Relaxed surfaces of PdTi7Al16O40 (Pmm2)

Miller indices refer to the conventional cell with roughly a = 9.7 Å, b = 7.2 Å, c = 9.3 Å. A slab's termination, or an adsorbate's site, needn't be the most stable one. Unless it was free, the lattice is the bulk crystal's, which may come from another functional.

A (101) slab (32 Al, 80 O, 2 Pd and 14 Ti atoms), relaxed in r2SCAN with the first 47 atoms held:
128
Lattice="7.2202 0 0 0 13.4477 0 0 0 28.3484" pbc="T T F"
O 3.61 3.183 11.662
O 1.784 0.999 11.897
O 5.437 0.999 11.897
Al 0 8.744 12.139
Al 3.61 8.799 12.138
O 1.805 9.01 12.527
O 5.416 9.01 12.527
O 0 10.74 12.478
O 3.61 10.742 12.471
Al 1.801 10.966 12.86
Al 5.42 10.966 12.86
O 0 5.2 13.129
O 3.61 5.299 13.134
O 1.791 3.073 13.353
O 5.429 3.073 13.353
Al 0 3.462 13.649
Al 3.61 3.457 13.612
Ti 1.801 0.981 13.731
Ti 5.419 0.981 13.731
O 1.784 12.595 13.692
O 5.437 12.595 13.692
O 0 8.033 14.07
O 3.61 8.043 14.08
O 0 1.51 14.278
O 3.61 1.5 14.267
Ti 1.811 8.559 14.613
Ti 5.409 8.559 14.613
Al 0 6.08 14.719
O 1.833 10.391 14.666
O 5.387 10.391 14.666
Al 3.61 6.077 14.775
O 1.805 6.46 14.998
O 5.416 6.46 14.998
O 3.61 4.243 15.27
O 0 4.26 15.285
Al 1.832 12.016 15.504
Al 5.388 12.016 15.504
O 1.791 0.536 15.811
O 5.429 0.536 15.811
O 0 12.144 15.896
O 3.61 12.29 15.867
Al 0 0.819 16.208
Al 3.61 0.783 16.203
O 1.833 8.553 16.446
O 5.387 8.553 16.446
O 3.61 6.348 16.728
O 0 6.355 16.726
O 0 1.63 7.504
O 3.61 1.613 7.482
O 1.833 4.018 7.82
O 5.388 4.018 7.82
Ti 1.812 2.251 7.967
Ti 5.408 2.251 7.967
O 1.805 0.034 8.248
O 5.416 0.034 8.248
Al 0 13.27 8.221
Al 3.61 13.269 8.217
O 0 11.457 8.428
O 3.61 11.458 8.415
Al 1.828 5.425 8.904
Al 5.392 5.425 8.904
O 1.774 7.297 8.942
O 5.446 7.297 8.942
O 0 5.535 9.21
O 3.61 5.688 9.183
Al 0 7.618 9.508
Al 3.61 7.597 9.509
O 1.833 2.113 9.75
O 5.387 2.113 9.75
Ti 0 11.145 10.146
Ti 3.61 11.144 10.132
O 0 13.426 10.062
O 3.61 13.416 10.065
O 0 9.294 10.223
O 3.61 9.286 10.2
Al 1.805 0.19 10.284
Al 5.415 0.19 10.284
O 1.886 4.796 10.781
O 5.335 4.796 10.781
O 1.807 11.698 10.755
O 5.413 11.698 10.755
Pd 0 5.21 11.218
O 0 7.15 11.231
O 3.61 7.158 11.317
Al 1.831 2.809 11.414
Al 5.39 2.809 11.414
Ti 3.61 5.345 11.351
O 0 3.202 11.552
Al 1.801 6.742 16.937
Al 5.419 6.742 16.937
O 3.61 2.436 17.031
O 0 2.455 17.043
Ti 0 4.292 17.1
Ti 3.61 4.271 17.081
O 1.812 4.78 17.612
O 5.408 4.78 17.612
O 1.918 11.315 17.595
O 5.303 11.315 17.595
O 0 0.274 17.995
Pd 0 11.731 18.012
O 3.61 0.299 18.138
Al 1.84 9.358 18.067
Al 5.38 9.358 18.067
O 0 9.683 18.216
O 3.61 9.56 18.315
Ti 3.61 11.919 18.319
O 1.764 7.458 18.589
O 5.456 7.458 18.589
Al 0 1.898 18.819
Al 3.61 1.967 18.833
O 0 3.905 19.162
O 3.61 3.887 19.172
O 1.798 2.231 19.377
O 5.423 2.231 19.377
Al 1.798 4.104 19.462
Al 5.422 4.104 19.462
O 3.61 11.53 20.019
O 0 11.582 19.958
O 1.795 9.505 20.071
O 5.425 9.505 20.071
Al 0 9.811 20.136
Al 3.61 9.721 20.152
Ti 1.791 7.313 20.381
Ti 5.43 7.313 20.381
O 1.804 5.545 20.512
O 5.416 5.545 20.512
O 0 7.949 20.864
O 3.61 7.936 20.857

A (101) slab (32 Al, 80 O, 2 Pd and 14 Ti atoms), relaxed in r2SCAN with the first 48 atoms held:
128
Lattice="7.2202 0 0 0 13.4477 0 0 0 28.3147" pbc="T T F"
O 1.805 6.46 11.602
O 5.416 6.46 11.602
O 3.61 4.243 11.874
O 0 4.26 11.889
Al 1.832 12.016 12.108
Al 5.388 12.016 12.108
O 1.791 0.536 12.415
O 5.429 0.536 12.415
O 0 12.144 12.5
O 3.61 12.29 12.471
Al 0 0.819 12.813
Al 3.61 0.783 12.807
O 1.833 8.553 13.05
O 5.387 8.553 13.05
O 3.61 6.348 13.332
O 0 6.355 13.33
O 3.61 2.415 13.645
Al 1.801 6.73 13.568
Al 5.42 6.73 13.568
O 0 2.43 13.662
Ti 3.61 4.246 13.706
Ti 0 4.263 13.723
O 1.893 11.323 14.07
O 5.327 11.323 14.07
O 1.808 4.767 14.244
O 5.412 4.767 14.244
O 0 0.244 14.533
Pd 0 11.752 14.514
O 3.61 0.246 14.632
Al 1.832 9.339 14.701
Al 5.388 9.339 14.701
Ti 3.61 11.888 14.654
O 0 9.727 14.841
O 3.61 9.693 14.987
O 1.784 7.51 15.222
O 5.437 7.51 15.222
Al 0 1.806 15.463
Al 3.61 1.862 15.462
O 0 3.803 15.802
O 3.61 3.805 15.795
O 1.805 2.073 15.852
O 5.416 2.073 15.852
Al 1.801 4.029 16.184
Al 5.42 4.029 16.184
O 0 11.71 16.453
O 3.61 11.809 16.458
O 1.791 9.584 16.678
O 5.429 9.584 16.678
O 1.921 4.871 7.537
O 5.299 4.871 7.537
O 0 7.297 7.683
Pd 0 5.361 7.826
O 3.61 7.347 7.792
O 0 3.316 7.997
Ti 3.61 5.599 7.992
Al 1.823 3.056 8.184
Al 5.397 3.056 8.184
O 3.61 3.206 8.253
O 1.742 1.246 8.39
O 5.478 1.246 8.39
Al 0 8.639 8.825
Al 3.61 8.732 8.874
O 0 10.55 8.937
O 3.61 10.59 8.955
O 1.804 8.912 9.176
O 5.416 8.912 9.176
Al 1.788 10.839 9.496
Al 5.432 10.839 9.496
O 0 5.204 9.735
O 3.61 5.353 9.762
O 1.783 3.186 10.024
O 5.438 3.186 10.024
Ti 1.8 0.928 10.109
Ti 5.421 0.928 10.109
Al 3.61 3.44 10.248
O 1.776 12.525 10.197
O 5.444 12.525 10.197
Al 0 3.407 10.336
O 3.61 1.485 10.717
O 0 7.989 10.703
O 3.61 8.032 10.723
O 0 1.498 10.76
Ti 1.807 8.528 11.237
Ti 5.413 8.528 11.237
Al 0 6.084 11.346
O 1.823 10.365 11.288
O 5.397 10.365 11.288
Al 3.61 6.062 11.401
Al 0 9.979 16.937
Al 3.61 9.982 16.909
O 1.807 5.687 16.997
O 5.413 5.687 16.997
Ti 1.804 7.523 17.033
Ti 5.416 7.523 17.033
O 0 1.1 17.54
O 3.61 1.113 17.579
O 0 8.023 17.571
O 3.61 8.023 17.563
Al 0 12.615 17.996
O 1.802 3.522 18.092
O 5.418 3.522 18.092
Al 3.61 12.615 18.069
Ti 1.805 1.664 18.183
Ti 5.416 1.664 18.183
O 1.799 12.838 18.265
O 5.421 12.838 18.265
O 0 10.695 18.588
O 3.61 10.677 18.575
Al 1.805 5.206 18.788
Al 5.416 5.206 18.788
O 1.805 7.147 19.124
O 5.415 7.147 19.124
O 0 5.485 19.338
O 3.61 5.483 19.336
Al 0 7.361 19.426
Al 3.61 7.358 19.421
O 1.797 1.353 19.899
O 5.423 1.353 19.899
O 0 12.766 20.105
O 3.61 12.775 20.066
Al 1.797 12.984 20.107
Al 5.423 12.984 20.107
Ti 3.61 10.538 20.359
Ti 0 10.554 20.368
O 0 8.782 20.496
O 3.61 8.771 20.499
O 1.813 11.177 20.833
O 5.408 11.177 20.833

A (010) slab (32 Al, 80 O, 2 Pd and 14 Ti atoms), relaxed in r2SCAN with the first 64 atoms held:
128
Lattice="9.3567 0 0 0 9.6588 0 0 0 27.3568" pbc="T T F"
O 6.917 0 10.894
Ti 2.944 0 10.975
O 4.257 1.279 10.953
O 1.76 1.776 10.982
Al 5.99 1.863 10.955
Al 3.36 2.949 10.986
O 7.579 3.063 10.996
O 5.091 3.54 11.003
O 2.48 4.829 10.978
Ti 6.395 4.829 10.985
O 5.091 6.119 11.003
O 7.579 6.595 10.996
Al 3.36 6.71 10.986
Al 5.99 7.796 10.955
O 1.76 7.883 10.982
O 4.257 8.38 10.953
O 2.189 0 12.787
Pd 7.534 0 12.787
O 8.897 1.38 12.787
O 6.36 1.682 12.787
Al 1.296 1.855 12.787
Al 8.061 2.99 12.787
O 2.928 3.053 12.787
O 0.436 3.556 12.787
Ti 1.755 4.829 12.787
O 7.156 4.829 12.787
O 0.436 6.103 12.787
O 2.928 6.606 12.787
Al 8.061 6.669 12.787
Al 1.296 7.804 12.787
O 6.36 7.977 12.787
O 8.897 8.279 12.787
Ti 2.944 0 14.598
O 4.257 1.279 14.62
O 1.76 1.776 14.591
Al 5.99 1.863 14.618
Al 3.36 2.949 14.587
O 7.579 3.063 14.578
O 5.091 3.54 14.57
O 2.48 4.829 14.595
Ti 6.395 4.829 14.588
O 5.091 6.119 14.57
O 7.579 6.595 14.578
Al 3.36 6.71 14.587
Al 5.99 7.796 14.618
O 1.76 7.883 14.591
O 4.257 8.38 14.62
O 6.917 0 14.68
O 2.202 0 16.397
Ti 7.729 0 16.397
O 8.97 1.312 16.397
O 6.441 1.808 16.397
Al 1.334 1.895 16.397
Al 8.032 2.968 16.397
O 2.925 3.059 16.397
O 0.413 3.557 16.397
Ti 1.731 4.829 16.397
O 7.141 4.829 16.397
O 0.413 6.102 16.397
O 2.925 6.6 16.397
Al 8.032 6.691 16.397
Al 1.334 7.764 16.397
O 6.441 7.851 16.397
O 8.97 8.347 16.397
O 4.291 1.293 7.206
O 5.068 3.534 7.189
O 5.068 6.125 7.189
O 4.291 8.366 7.206
O 1.927 1.72 7.333
O 7.44 3.125 7.324
O 7.44 6.534 7.324
O 1.927 7.939 7.333
Ti 2.865 0 7.412
O 6.752 0 7.386
O 2.61 4.829 7.412
Ti 6.497 4.829 7.404
Al 5.985 1.855 7.468
Al 3.376 2.978 7.48
Al 3.376 6.681 7.48
Al 5.985 7.804 7.468
Ti 7.644 0 9.052
O 8.945 1.303 9.076
Al 1.319 1.891 9.144
Al 8.042 2.956 9.145
O 0.423 3.543 9.11
Ti 1.759 4.829 9.099
O 0.423 6.116 9.11
Al 8.042 6.703 9.145
Al 1.319 7.768 9.144
O 8.945 8.356 9.076
O 2.223 0 9.178
O 6.429 1.816 9.192
O 2.937 3.033 9.211
O 7.121 4.829 9.184
O 2.937 6.626 9.211
O 6.429 7.843 9.192
O 6.841 0 18.19
O 1.736 1.805 18.166
Al 5.986 1.859 18.224
Al 3.377 2.951 18.234
O 7.645 3.067 18.162
O 2.481 4.829 18.192
O 7.645 6.591 18.162
Al 3.377 6.708 18.234
Al 5.986 7.8 18.224
O 1.736 7.854 18.166
Ti 2.914 0 18.278
O 4.239 1.292 18.257
O 5.115 3.534 18.282
Ti 6.441 4.829 18.282
O 5.115 6.125 18.282
O 4.239 8.367 18.257
Al 1.325 1.875 19.897
Al 8.057 3.027 19.898
Al 8.057 6.632 19.898
Al 1.325 7.784 19.897
O 2.028 0 19.953
Pd 7.665 0 19.977
O 6.583 1.742 19.994
O 2.78 3.1 20.044
Ti 1.85 4.829 19.965
O 7.284 4.829 19.996
O 2.78 6.559 20.044
O 6.583 7.916 19.994
O 0.418 3.572 20.125
O 0.418 6.087 20.125
O 8.971 1.427 20.309
O 8.971 8.232 20.309
